Relaxed surfaces of PtPd2 (C2/m)

Miller indices refer to the conventional cell with roughly a = 4.8 Å, b = 8.3 Å, c = 4.8 Å, beta = 109.5°. A slab's termination, or an adsorbate's site, needn't be the most stable one. Unless it was free, the lattice is the bulk crystal's, which may come from another functional.

A (001) slab (12 Pd and 6 Pt atoms), relaxed in r2SCAN+rVV10 with the first 6 atoms held:
18
Lattice="4.7692 0 0 -2.3846 4.1313 0 0 0 25.5554" pbc="T T F"
Pd 2.384 0 11.65
Pd -0.001 1.383 11.65
Pd 2.384 2.748 11.65
Pd 3.973 0 13.905
Pt 1.588 1.373 13.905
Pt -0.796 2.759 13.905
Pd 3.966 0 7.138
Pd 1.589 1.382 7.137
Pd -0.796 2.749 7.137
Pd 0.79 0 9.403
Pt 3.178 1.377 9.407
Pt 0.793 2.754 9.407
Pd 0.799 0 16.151
Pd 3.169 1.373 16.151
Pd 0.784 2.758 16.151
Pt -0.013 1.37 18.398
Pt 2.371 2.761 18.398
Pd 2.379 0 18.484

A (100) slab (20 Pd and 10 Pt atoms), relaxed in r2SCAN+rVV10:
30
Lattice="4.7824 0 0 0 8.2625 0 0 0 23.2756" pbc="T T F"
Pd 2.38 0 7.079
Pd 2.384 2.735 7.103
Pd 4.754 4.131 7.139
Pd 2.384 5.528 7.103
Pt 4.772 1.351 7.198
Pt 4.772 6.911 7.198
Pd 3.964 0 9.438
Pd 1.6 1.381 9.398
Pt 3.988 2.763 9.405
Pd 1.601 4.131 9.372
Pt 3.988 5.5 9.405
Pd 1.6 6.882 9.398
Pd 0.805 0 11.638
Pt 3.196 1.384 11.638
Pd 0.805 2.759 11.638
Pd 3.196 4.131 11.638
Pd 0.805 5.504 11.638
Pt 3.196 6.879 11.638
Pd 2.428 0 13.837
Pd 0.01 1.381 13.878
Pt 2.404 2.763 13.871
Pd 0.009 4.131 13.904
Pt 2.404 5.5 13.871
Pd 0.01 6.882 13.878
Pt 1.621 1.351 16.078
Pd 1.638 4.131 16.136
Pt 1.621 6.911 16.078
Pd 4.013 0 16.196
Pd 4.009 2.735 16.172
Pd 4.009 5.528 16.172

A (13-1) slab (20 Pd and 10 Pt atoms), relaxed in r2SCAN+rVV10:
30
Lattice="5.5178 0 0 1.3965 7.1596 0 0 0 23.287" pbc="T T F"
Pd 1.404 0.026 7.093
Pd 5.536 2.382 7.099
Pd 1.416 4.789 7.145
Pd 4.167 4.781 7.106
Pt 4.152 0.026 7.209
Pt 2.801 2.388 7.208
Pd 1.384 1.586 9.402
Pt 2.773 3.98 9.404
Pd 5.535 3.985 9.384
Pt 1.406 6.369 9.406
Pd 4.149 6.358 9.399
Pd 4.16 1.6 9.46
Pt 5.522 0.78 11.643
Pd 1.385 3.182 11.628
Pt 4.14 3.196 11.644
Pd 2.77 5.568 11.644
Pd 5.529 5.568 11.644
Pd 2.759 0.794 11.659
Pd 5.502 2.375 13.827
Pd 2.76 2.39 13.885
Pd 1.392 4.777 13.888
Pt 4.134 4.767 13.881
Pt 2.768 7.155 13.883
Pd 5.523 7.151 13.903
Pt 1.343 1.588 16.079
Pt 5.51 3.95 16.078
Pd 4.124 6.346 16.142
Pd 4.126 1.594 16.188
Pd 2.74 3.95 16.194
Pd 1.373 6.355 16.181

A (010) slab (32 Pd and 16 Pt atoms), relaxed in r2SCAN+rVV10:
48
Lattice="5.5178 0 0 0.0227 7.7966 0 0 0 30.8051" pbc="T T F"
Pd 0 0 7.333
Pd 2.759 0 7.297
Pd 1.386 2.008 8.469
Pd 4.154 5.789 8.469
Pt 4.137 1.954 8.567
Pt 1.404 5.842 8.567
Pd 0.011 3.898 9.768
Pt 2.77 3.898 9.777
Pt 0 0 9.98
Pd 2.759 0 9.96
Pd 1.388 1.997 11.256
Pd 4.144 1.99 11.295
Pd 1.397 5.807 11.295
Pd 4.152 5.8 11.256
Pt 0 0 12.647
Pd 2.759 0 12.65
Pt 2.77 3.898 12.647
Pd 0.011 3.898 12.657
Pd 1.387 1.962 14.018
Pt 4.145 1.961 14.038
Pt 1.396 5.836 14.038
Pd 4.154 5.834 14.018
Pd 0 0 15.379
Pd 2.759 0 15.382
Pd 0.011 3.898 15.423
Pd 2.77 3.898 15.426
Pd 1.383 1.936 16.787
Pt 4.143 1.937 16.767
Pt 1.397 5.859 16.767
Pd 4.157 5.86 16.787
Pd 2.759 0 18.148
Pt 0 0 18.158
Pd 0.011 3.898 18.155
Pt 2.77 3.898 18.158
Pd 1.382 1.902 19.549
Pd 4.144 1.909 19.51
Pd 1.396 5.888 19.51
Pd 4.159 5.895 19.549
Pd 0.011 3.898 20.845
Pt 2.77 3.898 20.825
Pt 0 0 21.028
Pd 2.759 0 21.038
Pt 4.151 1.944 22.238
Pt 1.389 5.853 22.238
Pd 1.384 1.891 22.336
Pd 4.157 5.906 22.336
Pd 0.011 3.898 23.508
Pd 2.77 3.898 23.472
